Relaxed surfaces of TeAs7V8Si8 (P4mm)

Miller indices refer to the conventional cell with roughly a = 6.8 Å, c = 7.5 Å. A slab's termination, or an adsorbate's site, needn't be the most stable one. Unless it was free, the lattice is the bulk crystal's, which may come from another functional.

A (001) slab (14 As, 16 Si, 2 Te and 16 V atoms), relaxed in r2SCAN with the first 16 atoms held:
48
Lattice="6.8292 0 0 0 6.8292 0 0 0 27.8011" pbc="T T F"
V 0 0 12.039
V 3.415 0 12.073
V 0 3.415 12.073
V 3.415 3.415 12.065
As 1.732 1.732 13.029
As 5.097 1.732 13.029
As 1.732 5.097 13.029
As 5.097 5.097 13.029
Te 0 0 14.772
As 3.415 0 14.796
As 0 3.415 14.796
As 3.415 3.415 14.782
V 1.743 1.743 15.799
V 5.087 1.743 15.799
V 1.743 5.087 15.799
V 5.087 5.087 15.799
Te 0 0 6.974
As 3.415 0 7.395
As 0 3.415 7.395
As 3.415 3.415 7.367
V 1.738 1.738 8.331
V 5.091 1.738 8.331
V 1.738 5.091 8.331
V 5.091 5.091 8.331
Si 1.711 0 10.17
Si 5.118 0 10.17
Si 0 1.711 10.17
Si 3.415 1.707 10.192
Si 1.707 3.415 10.192
Si 5.122 3.415 10.192
Si 0 5.118 10.17
Si 3.415 5.122 10.192
Si 1.715 0 17.683
Si 5.114 0 17.683
Si 0 1.715 17.683
Si 3.415 1.711 17.692
Si 1.711 3.415 17.692
Si 5.119 3.415 17.692
Si 0 5.114 17.683
Si 3.415 5.119 17.692
V 0 0 19.52
V 3.415 0 19.533
V 0 3.415 19.533
V 3.415 3.415 19.541
As 1.705 1.705 20.499
As 5.124 1.705 20.499
As 1.705 5.124 20.499
As 5.124 5.124 20.499
